Relaxed structures: Au(111) on Sc2Si2O7(111) (thortveitite structure)

The metal film is strained to fit the substrate, and the learned potential PET-MAD placed it. DFT then relaxed the substrate's upper half and the film's two nearest planes, with the rest of the film rigid.

The interface (44 Au, 42 O, 12 Sc and 12 Si atoms), relaxed in r2SCAN+rVV10:
110
Lattice="-0.7554 7.5202 0 -10.6838 0 0 0 0 28.9643" pbc="T T F"
O -9.61 7.024 5.5
O -4.269 7.024 5.5
O -10.452 3.63 5.749
O -5.11 3.63 5.749
Sc -9.013 4.913 6.073
Sc -3.671 4.913 6.073
O -6.438 1.321 6.229
O -1.097 1.321 6.229
Si -7.715 0.265 6.412
Si -2.373 0.265 6.412
O -7.659 3.629 6.473
O -2.317 3.629 6.473
Si -6.226 2.968 6.692
Si -0.884 2.968 6.692
O -7.567 6.455 6.745
O -2.225 6.455 6.745
Sc -11.091 7.149 7.118
Sc -5.749 7.149 7.118
O -8.723 0.955 7.489
O -3.381 0.955 7.489
O -9.992 5.547 7.778
O -4.65 5.547 7.778
O -5.74 2.961 8.274
O -0.398 2.961 8.274
O -5.489 0.275 9.023
O -0.147 0.275 9.023
Sc -9.435 1.953 9.075
Sc -4.093 1.953 9.075
O -8.478 3.898 9.331
O -3.136 3.898 9.331
Si -9.371 5.262 9.255
Si -4.029 5.262 9.255
O -8.425 6.495 9.672
O -3.083 6.495 9.672
Si -6.699 0.18 10.107
Si -1.361 0.184 10.101
O -7.588 1.539 10.067
O -2.246 1.543 10.059
Sc -6.674 3.424 10.138
Sc -1.333 3.428 10.143
O -10.652 5.116 10.265
O -5.309 5.116 10.266
O -10.353 2.425 11.006
O -5.004 2.426 10.986
O -6.857 7.364 11.588
O -1.518 7.38 11.582
O -7.365 4.394 11.787
O -2.015 4.398 11.8
Sc -5.762 5.743 12.177
Sc -11.104 5.761 12.172
Si -9.916 2.403 12.596
Si -4.577 2.401 12.579
O -9.255 6.405 12.559
O -3.921 6.405 12.573
O -3.187 1.672 12.836
O -8.53 1.674 12.862
Si -8.377 5.057 12.867
Si -3.028 5.064 12.88
O -4.321 4.03 13.043
O -9.669 4.032 13.054
Sc -1.828 0.45 13.351
Sc -7.161 0.453 13.363
O -5.755 1.835 13.508
O -0.399 1.826 13.545
O -7.216 5.762 13.809
O -1.861 5.802 13.794
Au -10.789 1.82 16.12
Au -9.374 7.296 16.145
Au -5.787 0.452 16.236
Au -2.95 1.087 16.151
Au -7.945 2.477 16.18
Au -5.082 3.183 16.212
Au -2.267 3.816 16.242
Au -10.089 4.56 16.232
Au -7.237 5.205 16.234
Au -4.401 5.918 16.221
Au -1.535 6.585 16.245
Au -1.341 0.68 18.565
Au -9.206 1.369 18.566
Au -6.346 2.049 18.595
Au -3.495 2.715 18.593
Au -0.634 3.399 18.573
Au -8.469 4.096 18.575
Au -5.641 4.785 18.582
Au -2.788 5.453 18.602
Au -10.63 6.154 18.586
Au -7.803 6.84 18.592
Au -4.944 7.519 18.599
Au -10.418 0.246 20.932
Au -7.573 0.93 20.932
Au -4.728 1.613 20.932
Au -1.883 2.297 20.932
Au -9.722 2.981 20.932
Au -6.877 3.664 20.932
Au -4.032 4.348 20.932
Au -1.187 5.031 20.932
Au -9.025 5.715 20.932
Au -6.18 6.399 20.932
Au -3.335 7.082 20.932
Au -5.909 0.474 23.3
Au -3.064 1.157 23.3
Au -0.219 1.841 23.3
Au -8.057 2.525 23.3
Au -5.212 3.208 23.3
Au -2.367 3.892 23.3
Au -10.206 4.576 23.3
Au -7.361 5.259 23.3
Au -4.516 5.943 23.3
Au -1.671 6.627 23.3
Au -9.509 7.31 23.3

The substrate's slab alone (42 O, 12 Sc and 12 Si atoms), relaxed in r2SCAN+rVV10:
66
Lattice="-0.7554 7.5202 0 -10.6838 0 0 0 0 28.9643" pbc="T T F"
O -9.61 7.024 5.5
O -4.269 7.024 5.5
O -10.452 3.63 5.749
O -5.11 3.63 5.749
Sc -9.013 4.913 6.073
Sc -3.671 4.913 6.073
O -6.438 1.321 6.229
O -1.097 1.321 6.229
Si -7.715 0.265 6.412
Si -2.373 0.265 6.412
O -7.659 3.629 6.473
O -2.317 3.629 6.473
Si -6.226 2.968 6.692
Si -0.884 2.968 6.692
O -7.567 6.455 6.745
O -2.225 6.455 6.745
Sc -11.091 7.149 7.118
Sc -5.749 7.149 7.118
O -8.723 0.955 7.489
O -3.381 0.955 7.489
O -9.992 5.547 7.778
O -4.65 5.547 7.778
O -5.74 2.961 8.274
O -0.398 2.961 8.274
O -5.489 0.275 9.023
O -0.147 0.275 9.023
Sc -9.435 1.953 9.075
Sc -4.093 1.953 9.075
O -8.478 3.898 9.331
O -3.136 3.898 9.331
Si -9.371 5.262 9.255
Si -4.029 5.262 9.255
O -8.425 6.495 9.672
O -3.083 6.495 9.672
Si -6.703 0.183 10.085
Si -1.361 0.183 10.085
O -7.589 1.541 10.067
O -2.248 1.541 10.067
Sc -6.67 3.432 10.147
Sc -1.328 3.432 10.147
O -10.658 5.114 10.26
O -5.316 5.114 10.261
O -10.342 2.437 11.008
O -5 2.437 11.008
O -6.836 7.367 11.549
O -1.495 7.367 11.549
O -7.365 4.391 11.809
O -2.023 4.391 11.81
Sc -11.116 5.73 12.193
Sc -5.774 5.73 12.193
O -9.28 6.416 12.511
O -3.938 6.417 12.511
Si -9.921 2.411 12.615
Si -4.579 2.411 12.614
O -8.535 1.682 12.892
O -3.193 1.682 12.892
Si -8.382 5.09 12.871
Si -3.04 5.09 12.871
O -9.668 4.05 13.07
O -4.326 4.05 13.07
Sc -7.122 0.452 13.236
Sc -1.78 0.451 13.236
O -5.751 1.812 13.53
O -0.409 1.812 13.53
O -7.259 5.862 13.799
O -1.917 5.862 13.799

The strained film alone (44 Au atoms), relaxed in r2SCAN+rVV10:
44
Lattice="-0.7554 7.5202 0 -10.6838 0 0 0 0 28.9643" pbc="T T F"
Au -6.081 0.558 16.035
Au -3.236 1.242 16.035
Au -0.391 1.926 16.035
Au -8.23 2.609 16.035
Au -5.385 3.293 16.035
Au -2.54 3.977 16.035
Au -10.379 4.66 16.035
Au -7.533 5.344 16.035
Au -4.688 6.028 16.035
Au -1.843 6.711 16.035
Au -9.682 7.395 16.035
Au -4.464 0.097 18.426
Au -1.619 0.78 18.426
Au -9.457 1.464 18.427
Au -6.612 2.148 18.426
Au -3.767 2.831 18.426
Au -0.922 3.515 18.426
Au -8.761 4.199 18.427
Au -5.916 4.882 18.427
Au -3.07 5.566 18.427
Au -10.909 6.25 18.427
Au -8.064 6.933 18.427
Au -10.675 0.338 20.761
Au -7.83 1.022 20.761
Au -4.985 1.706 20.761
Au -2.14 2.389 20.761
Au -9.979 3.073 20.761
Au -7.133 3.757 20.761
Au -4.288 4.44 20.761
Au -1.443 5.124 20.761
Au -9.282 5.808 20.761
Au -6.437 6.491 20.761
Au -3.592 7.175 20.761
Au -6.165 0.566 23.128
Au -3.32 1.25 23.128
Au -0.475 1.934 23.128
Au -8.314 2.617 23.128
Au -5.469 3.301 23.128
Au -2.624 3.985 23.128
Au -10.462 4.668 23.128
Au -7.617 5.352 23.128
Au -4.772 6.036 23.128
Au -1.927 6.719 23.128
Au -9.766 7.403 23.128
